Relaxed structures from a DFT study of RuCp2 adsorbed on amorphous Al2O3 with 7.2 OH per nm²

They can include metastable forms and reference structures, such as a clean host or a free molecule. Learned potentials proposed many of the starting structures, and made any amorphous part.

A slab (Al36C10H24O61Ru), relaxed in r2SCAN+rVV10 with the first 52 atoms held:
132
Lattice="10.3634 0 0 -0.0736 10.699 0 0 0 33" pbc="T T F"
H 0.559 4.656 5
H 9.607 0.713 5.199
H 5.632 10.403 5.731
O 0.467 5.129 5.829
O 9.748 10.666 5.761
H 9.216 6.821 6.071
O 5.081 10.394 6.52
H 5.85 3.325 6.611
H 1.074 0.032 6.696
O 8.667 6.339 6.703
O 9.895 2.857 6.856
O 7.309 9.059 6.923
O 7.394 1.112 7.008
O 5.21 2.731 7.013
O 2.407 3.369 7.13
Al 9.449 4.684 7.081
Al 1.776 5.05 7.104
O 2.843 6.349 7.106
Al 8.641 10.293 7.097
O 1.708 0.529 7.281
Al 1.059 2.227 7.485
Al 5.694 1.061 7.626
O 7.882 4.029 7.639
O 9.609 8.793 7.656
Al 5.698 9.097 7.78
Al 8.473 2.212 7.85
Al 8.071 7.673 7.858
O 3.776 9.044 8.201
Al 3.864 3.176 8.336
O 0.419 4.942 8.326
O 9.387 0.712 8.424
Al 3.141 7.388 8.432
O 4.031 1.361 8.509
O 6.329 7.542 8.528
Al 2.936 10.63 8.5
O 5.972 10.427 8.972
Al 6.879 4.149 9.114
O 0.801 2.328 9.245
O 5.134 4.168 9.174
Al 10.305 8.272 9.16
O 1.593 7.613 9.329
O 9.011 7.104 9.36
O 7.605 2.534 9.503
O 2.728 4.054 9.619
Al 0.226 0.58 9.739
O 4.096 6.629 9.674
Al 0.954 4.024 9.782
O 1.936 10.629 9.955
O 7.274 5.504 10.122
Al 5.875 6.843 10.183
O 9.971 9.604 10.252
Al 4.009 4.947 10.604
Al 5.888 10.121 10.642
Al 8.896 5.933 10.704
O 10.053 4.539 10.956
Al 8.017 1.817 11.086
Al 1.98 7.266 11.082
O 9.745 1.333 11.207
O 6.369 8.446 11.192
O 4.386 10.526 11.496
O 6.89 0.555 11.573
O 2.475 5.652 11.567
O 5.231 5.972 11.625
O 4.523 3.563 11.745
O 0.251 7.405 11.652
Al 2.548 10.392 11.692
Al 10.089 9.112 11.898
O 2.715 8.533 12.069
O 7.647 3.133 12.175
O 2.302 1.422 12.32
O 8.602 5.908 12.518
O 0.865 10.222 12.541
Al 0.382 1.201 12.713
Al 3.496 2.586 12.798
Al 6.016 3.334 12.761
Al 9.653 4.335 12.812
Al 7.053 8.495 12.874
Al 5.334 0.227 13.043
O 8.804 8.602 12.958
Al 2.26 5.356 13.308
Al 5.115 6.141 13.329
O 0.304 2.903 13.361
O 5.074 1.913 13.469
O 0.538 5.497 13.533
Al 9.938 7.019 13.457
H 1.251 3.247 13.647
O 2.635 3.739 13.767
O 6.481 7.134 13.813
O 6.607 9.981 13.782
O 9.366 0.924 13.908
O 6.031 4.704 13.916
O 3.477 6.58 13.884
Al 2.817 8.349 13.947
O 3.865 10.004 13.899
Al 7.631 5.611 14.103
O 0.949 8.032 14.168
O 8.645 4.115 14.36
Al 8.028 10.646 14.654
Al 9.152 2.49 14.897
O 8.844 6.719 14.946
H 3.826 10.132 14.865
H 0.736 8.473 15
O 7.588 1.537 15.385
H 8.568 7.565 15.356
H 2.607 1.761 15.542
O 2.954 8.693 15.685
H 4.969 3.051 15.755
O 8.519 9.4 15.764
H 6.92 1.736 16.045
H 1.001 5.053 16.081
O 10.066 2.381 16.339
C 3.181 1.893 16.447
H 3.476 6.116 16.375
H 2.706 8.053 16.352
H 0.545 2.802 16.528
C 4.438 2.567 16.561
H 8.898 9.662 16.605
C 1.565 5.123 17.001
C 2.861 5.709 17.164
C 2.796 1.441 17.745
Ru 2.97 3.624 17.757
C 4.832 2.523 17.938
H 1.892 0.9 17.977
C 1.122 4.675 18.285
H 5.73 2.952 18.358
H 0.182 4.184 18.485
C 3.209 5.632 18.549
C 3.815 1.83 18.666
H 4.125 5.993 18.991
C 2.136 4.99 19.239
H 3.821 1.632 19.727
H 2.098 4.783 20.297

A slab (Al36C10H24O61Ru), relaxed in r2SCAN+rVV10 with the first 52 atoms held:
132
Lattice="10.3634 0 0 -0.0736 10.699 0 0 0 33" pbc="T T F"
H 0.559 4.656 5
H 9.607 0.713 5.199
H 5.632 10.403 5.731
O 0.467 5.129 5.829
O 9.748 10.666 5.761
H 9.216 6.821 6.071
O 5.081 10.394 6.52
H 5.85 3.325 6.611
H 1.074 0.032 6.696
O 8.667 6.339 6.703
O 9.895 2.857 6.856
O 7.309 9.059 6.923
O 7.394 1.112 7.008
O 5.21 2.731 7.013
O 2.407 3.369 7.13
Al 9.449 4.684 7.081
Al 1.776 5.05 7.104
O 2.843 6.349 7.106
Al 8.641 10.293 7.097
O 1.708 0.529 7.281
Al 1.059 2.227 7.485
Al 5.694 1.061 7.626
O 7.882 4.029 7.639
O 9.609 8.793 7.656
Al 5.698 9.097 7.78
Al 8.473 2.212 7.85
Al 8.071 7.673 7.858
O 3.776 9.044 8.201
Al 3.864 3.176 8.336
O 0.419 4.942 8.326
O 9.387 0.712 8.424
Al 3.141 7.388 8.432
O 4.031 1.361 8.509
O 6.329 7.542 8.528
Al 2.936 10.63 8.5
O 5.972 10.427 8.972
Al 6.879 4.149 9.114
O 0.801 2.328 9.245
O 5.134 4.168 9.174
Al 10.305 8.272 9.16
O 1.593 7.613 9.329
O 9.011 7.104 9.36
O 7.605 2.534 9.503
O 2.728 4.054 9.619
Al 0.226 0.58 9.739
O 4.096 6.629 9.674
Al 0.954 4.024 9.782
O 1.936 10.629 9.955
O 7.274 5.504 10.122
Al 5.875 6.843 10.183
O 9.971 9.604 10.252
Al 4.009 4.947 10.604
Al 5.888 10.121 10.641
Al 8.896 5.933 10.704
O 10.053 4.538 10.956
Al 8.017 1.817 11.086
Al 1.979 7.265 11.082
O 9.744 1.333 11.207
O 6.369 8.446 11.192
O 4.385 10.525 11.494
O 6.888 0.556 11.573
O 2.475 5.651 11.568
O 5.231 5.972 11.625
O 0.249 7.403 11.65
O 4.523 3.563 11.745
Al 2.548 10.392 11.692
Al 10.089 9.111 11.898
O 2.713 8.533 12.068
O 7.647 3.134 12.176
O 2.301 1.422 12.32
O 8.6 5.907 12.518
O 0.864 10.222 12.542
Al 0.38 1.2 12.713
Al 3.495 2.586 12.798
Al 6.016 3.333 12.761
Al 9.651 4.333 12.812
Al 7.052 8.494 12.874
Al 5.335 0.228 13.041
O 8.804 8.599 12.957
Al 2.258 5.356 13.308
Al 5.114 6.141 13.329
O 0.303 2.902 13.362
O 5.073 1.913 13.468
O 0.536 5.496 13.532
Al 9.936 7.017 13.456
H 1.25 3.246 13.648
O 2.634 3.739 13.767
O 6.48 7.134 13.813
O 6.607 9.98 13.781
O 9.363 0.923 13.905
O 6.03 4.703 13.916
O 3.475 6.581 13.884
Al 2.814 8.351 13.946
O 3.865 10.004 13.896
Al 7.63 5.61 14.104
O 0.946 8.031 14.167
O 8.643 4.114 14.362
Al 8.026 10.645 14.654
Al 9.149 2.488 14.896
O 8.842 6.718 14.946
H 3.824 10.134 14.861
H 0.725 8.486 14.989
O 7.585 1.536 15.384
H 8.568 7.564 15.357
H 2.617 1.757 15.558
H 4.941 3.125 15.737
O 2.949 8.704 15.683
O 8.522 9.399 15.761
H 6.911 1.741 16.036
H 0.914 5.014 16.09
O 10.062 2.37 16.338
H 3.363 6.141 16.353
H 2.68 8.077 16.354
C 3.195 1.916 16.456
H 0.543 2.786 16.529
C 4.432 2.631 16.551
H 8.893 9.662 16.605
C 1.485 5.103 17.005
C 2.764 5.727 17.151
C 2.839 1.464 17.762
Ru 2.943 3.651 17.756
C 4.841 2.611 17.924
H 1.956 0.895 18.008
H 5.73 3.071 18.33
C 1.069 4.649 18.295
H 0.146 4.131 18.507
C 3.129 5.669 18.533
C 3.854 1.891 18.669
H 4.038 6.06 18.963
C 2.083 5 19.238
H 3.878 1.702 19.731
H 2.061 4.798 20.297

A slab (Al36C10H24O61Ru), relaxed in r2SCAN+rVV10 with the first 52 atoms held:
132
Lattice="10.3634 0 0 -0.0736 10.699 0 0 0 33" pbc="T T F"
H 0.559 4.656 5
H 9.607 0.713 5.199
H 5.632 10.403 5.731
O 0.467 5.129 5.829
O 9.748 10.666 5.761
H 9.216 6.821 6.071
O 5.081 10.394 6.52
H 5.85 3.325 6.611
H 1.074 0.032 6.696
O 8.667 6.339 6.703
O 9.895 2.857 6.856
O 7.309 9.059 6.923
O 7.394 1.112 7.008
O 5.21 2.731 7.013
O 2.407 3.369 7.13
Al 9.449 4.684 7.081
Al 1.776 5.05 7.104
O 2.843 6.349 7.106
Al 8.641 10.293 7.097
O 1.708 0.529 7.281
Al 1.059 2.227 7.485
Al 5.694 1.061 7.626
O 7.882 4.029 7.639
O 9.609 8.793 7.656
Al 5.698 9.097 7.78
Al 8.473 2.212 7.85
Al 8.071 7.673 7.858
O 3.776 9.044 8.201
Al 3.864 3.176 8.336
O 0.419 4.942 8.326
O 9.387 0.712 8.424
Al 3.141 7.388 8.432
O 4.031 1.361 8.509
O 6.329 7.542 8.528
Al 2.936 10.63 8.5
O 5.972 10.427 8.972
Al 6.879 4.149 9.114
O 0.801 2.328 9.245
O 5.134 4.168 9.174
Al 10.305 8.272 9.16
O 1.593 7.613 9.329
O 9.011 7.104 9.36
O 7.605 2.534 9.503
O 2.728 4.054 9.619
Al 0.226 0.58 9.739
O 4.096 6.629 9.674
Al 0.954 4.024 9.782
O 1.936 10.629 9.955
O 7.274 5.504 10.122
Al 5.875 6.843 10.183
O 9.971 9.604 10.252
Al 4.009 4.947 10.604
Al 5.891 10.121 10.643
Al 8.893 5.933 10.701
O 10.054 4.548 10.951
Al 8.02 1.816 11.085
Al 1.987 7.267 11.086
O 9.745 1.325 11.21
O 6.375 8.447 11.193
O 4.391 10.525 11.504
O 6.895 0.553 11.574
O 2.476 5.649 11.57
O 5.233 5.973 11.622
O 4.519 3.564 11.748
O 0.263 7.421 11.667
Al 2.551 10.394 11.691
Al 10.092 9.123 11.899
O 2.73 8.533 12.072
O 7.644 3.13 12.171
O 2.311 1.424 12.316
O 8.611 5.922 12.513
O 0.874 10.227 12.537
Al 0.397 1.209 12.711
Al 3.495 2.589 12.81
Al 6.018 3.339 12.755
Al 9.667 4.35 12.81
Al 7.059 8.502 12.875
Al 5.338 0.232 13.048
O 8.811 8.626 12.971
O 0.314 2.919 13.313
Al 2.268 5.349 13.315
Al 5.123 6.141 13.328
O 5.078 1.917 13.473
O 0.547 5.505 13.538
Al 9.959 7.031 13.465
H 1.242 3.247 13.644
O 2.649 3.739 13.794
O 6.485 7.142 13.81
O 6.612 9.99 13.786
O 9.399 0.934 13.93
O 6.045 4.71 13.903
O 3.487 6.569 13.88
Al 2.841 8.336 13.946
O 3.862 10.009 13.916
Al 7.638 5.621 14.093
O 0.973 8.048 14.184
O 8.645 4.121 14.348
Al 8.057 10.636 14.647
Al 9.13 2.497 14.899
O 8.852 6.726 14.942
H 3.857 10.123 14.883
H 0.777 8.43 15.049
H 8.576 7.582 15.334
O 7.615 1.51 15.415
H 4.911 2.925 15.508
O 3.031 8.592 15.703
O 8.557 9.365 15.73
H 6.973 1.662 16.129
O 10.156 2.523 16.28
H 3.014 7.818 16.267
H 5.904 9.993 16.422
H 0.211 3.35 16.521
C 4.757 3.079 16.561
H 8.581 9.527 16.674
H 2.647 2.389 16.86
H 6.714 3.944 17.244
C 3.555 2.8 17.277
C 5.775 10.325 17.442
C 5.71 3.618 17.481
H 3.654 9.767 17.821
H 7.863 0.461 18.028
Ru 5.174 1.598 18.126
C 4.577 10.174 18.203
C 6.846 0.206 18.294
C 3.765 3.169 18.642
C 5.096 3.674 18.769
H 3.045 3.079 19.441
C 4.833 10.653 19.523
C 6.261 0.403 19.582
H 5.554 4.037 19.676
H 4.123 10.677 20.336
H 6.757 0.82 20.445

A slab (Al36C10H24O61Ru), relaxed in r2SCAN+rVV10 with the first 52 atoms held:
132
Lattice="10.3634 0 0 -0.0736 10.699 0 0 0 33" pbc="T T F"
H 0.559 4.656 5
H 9.607 0.713 5.199
H 5.632 10.403 5.731
O 0.467 5.129 5.829
O 9.748 10.666 5.761
H 9.216 6.821 6.071
O 5.081 10.394 6.52
H 5.85 3.325 6.611
H 1.074 0.032 6.696
O 8.667 6.339 6.703
O 9.895 2.857 6.856
O 7.309 9.059 6.923
O 7.394 1.112 7.008
O 5.21 2.731 7.013
O 2.407 3.369 7.13
Al 9.449 4.684 7.081
Al 1.776 5.05 7.104
O 2.843 6.349 7.106
Al 8.641 10.293 7.097
O 1.708 0.529 7.281
Al 1.059 2.227 7.485
Al 5.694 1.061 7.626
O 7.882 4.029 7.639
O 9.609 8.793 7.656
Al 5.698 9.097 7.78
Al 8.473 2.212 7.85
Al 8.071 7.673 7.858
O 3.776 9.044 8.201
Al 3.864 3.176 8.336
O 0.419 4.942 8.326
O 9.387 0.712 8.424
Al 3.141 7.388 8.432
O 4.031 1.361 8.509
O 6.329 7.542 8.528
Al 2.936 10.63 8.5
O 5.972 10.427 8.972
Al 6.879 4.149 9.114
O 0.801 2.328 9.245
O 5.134 4.168 9.174
Al 10.305 8.272 9.16
O 1.593 7.613 9.329
O 9.011 7.104 9.36
O 7.605 2.534 9.503
O 2.728 4.054 9.619
Al 0.226 0.58 9.739
O 4.096 6.629 9.674
Al 0.954 4.024 9.782
O 1.936 10.629 9.955
O 7.274 5.504 10.122
Al 5.875 6.843 10.183
O 9.971 9.604 10.252
Al 4.009 4.947 10.604
Al 5.888 10.123 10.646
Al 8.893 5.931 10.701
O 10.055 4.545 10.953
Al 8.019 1.815 11.085
Al 1.984 7.271 11.086
O 9.747 1.331 11.206
O 6.371 8.444 11.189
O 4.388 10.521 11.516
O 6.898 0.55 11.573
O 2.473 5.652 11.564
O 5.233 5.97 11.623
O 4.521 3.563 11.749
O 0.26 7.42 11.664
Al 2.546 10.392 11.689
Al 10.089 9.122 11.899
O 2.725 8.535 12.078
O 7.641 3.128 12.172
O 2.313 1.419 12.325
O 8.609 5.92 12.513
O 0.869 10.228 12.537
Al 0.391 1.209 12.711
Al 3.497 2.588 12.809
Al 6.016 3.33 12.761
Al 9.668 4.347 12.812
Al 7.055 8.492 12.869
O 8.807 8.623 12.968
Al 5.33 0.222 13.062
O 0.312 2.914 13.332
Al 2.263 5.352 13.306
Al 5.119 6.134 13.327
O 5.074 1.911 13.478
O 0.544 5.507 13.535
Al 9.954 7.03 13.463
H 1.252 3.249 13.642
O 2.637 3.74 13.777
O 6.482 7.135 13.81
O 6.607 9.974 13.78
O 9.382 0.932 13.909
O 6.041 4.704 13.91
O 3.482 6.564 13.875
O 3.878 9.984 13.947
Al 2.837 8.332 13.954
Al 7.637 5.618 14.094
O 0.964 8.051 14.183
O 8.643 4.119 14.347
Al 8.051 10.629 14.628
Al 9.111 2.489 14.893
O 8.849 6.725 14.94
H 3.912 10.074 14.917
H 0.749 8.463 15.029
H 8.575 7.579 15.338
O 7.579 1.506 15.371
H 3.238 1.479 15.474
O 3.025 8.558 15.714
O 8.571 9.375 15.723
H 5.289 3.211 15.791
H 6.891 1.655 16.038
O 10.066 2.437 16.319
H 2.894 7.783 16.261
C 3.503 1.997 16.382
H 0.372 3.096 16.498
H 5.973 9.648 16.492
C 4.6 2.895 16.559
H 8.618 9.56 16.662
C 5.823 10.065 17.478
C 2.78 1.925 17.608
H 7.709 0.667 17.832
H 1.891 1.338 17.778
Ru 4.807 1.206 17.95
C 4.555 3.377 17.904
H 3.886 9.139 18.069
C 6.772 0.258 18.183
H 5.245 4.078 18.349
C 4.723 9.763 18.336
C 3.432 2.778 18.55
C 6.207 0.502 19.47
H 3.13 2.937 19.574
C 4.916 10.462 19.565
H 6.631 1.133 20.236
H 4.249 10.445 20.413
